Relaxed point defects in ZrV2O7 (Pa-3)

Each is one defect in a periodic cell, named by the atoms that it adds and removes. Nearby atoms may have rearranged, and its site needn't be the most stable one. Unless it was free, the lattice is the bulk crystal's, which may come from another functional.

One O vacancy (O55V16Zr8, net moment 2 μB), relaxed in r2SCAN:
79
Lattice="-8.9144 -8.9144 0 0 8.9144 8.9144 -8.9144 0 -8.9144" pbc="T T T"
O -14.072 -5.041 -7.081
O -8.07 -0.561 -7.086
V -14.375 -5.365 -5.46
V -7.919 -1.073 -5.489
O -8.258 -2.71 -5.357
O -14.068 -6.989 -5.131
O -15.994 -4.975 -5.099
O -6.361 -0.76 -4.943
O -13.332 -4.364 -4.462
O -9.085 -0.174 -4.488
Zr -13.408 -0.069 -4.429
Zr -4.496 0.048 -4.442
Zr -8.965 4.249 -4.339
O -10.682 -3.638 -3.923
O -11.587 0.868 -3.839
O -9.358 2.508 -3.583
O -12.681 -1.793 -3.5
V -12.27 -3.424 -3.405
V -9.975 0.883 -3.426
O -8.086 5.225 -2.76
O -8.058 -3.92 -2.671
O -14.274 0.618 -2.66
O -5.255 0.482 -2.543
O -12.451 -3.96 -1.813
O -9.792 0.4 -1.849
V -7.897 -3.482 -1.054
V -7.858 5.571 -1.102
V -5.489 0.997 -0.958
V -14.434 1.058 -1.043
O -8.384 -1.887 -0.841
O -13.888 2.64 -0.827
O -5.081 2.634 -0.82
O -8.305 7.163 -0.804
O -6.245 5.325 -0.677
O -6.293 -3.67 -0.557
O -16.047 0.938 -0.561
O -7.101 0.75 -0.528
O -8.93 -4.53 -0.068
O -13.462 -0.037 -0.071
O -8.853 4.486 -0.142
Zr -8.931 -8.84 0.031
Zr -13.373 -4.464 -0.012
Zr -8.939 -0.074 0.046
O -4.451 0.066 0.124
O -11.476 3.706 0.481
O -11.542 -5.248 0.64
O -10.835 -0.78 0.566
O -1.815 -0.81 0.6
O -9.454 1.849 0.691
O -12.862 -2.629 0.836
O -3.895 -2.606 0.787
V -9.864 3.469 0.91
O -9.491 -7.051 0.992
V -12.446 -1 1.001
V -9.922 -5.427 1.066
V -3.421 -1.011 1.066
O -8.249 -0.703 1.825
O -5.293 3.853 1.798
O -9.633 3.894 2.522
O -9.654 -4.82 2.64
O -12.696 -0.475 2.586
O -3.579 -0.642 2.701
V -5.436 3.367 3.408
V -7.821 -0.798 3.492
O -5.025 1.735 3.567
O -7.024 3.577 3.909
O -6.196 -1.045 4.002
Zr -8.883 4.385 4.419
O -4.366 4.361 4.41
O -9.003 -0.106 4.679
O -11.609 0.82 5.026
O -1.777 5.292 4.999
O -3.914 7.049 5.139
O -9.471 2.597 5.18
V -3.423 5.468 5.406
V -9.993 1.005 5.542
O -3.658 5.067 7.026
O -9.821 0.699 7.211
Zr -4.428 4.48 8.879
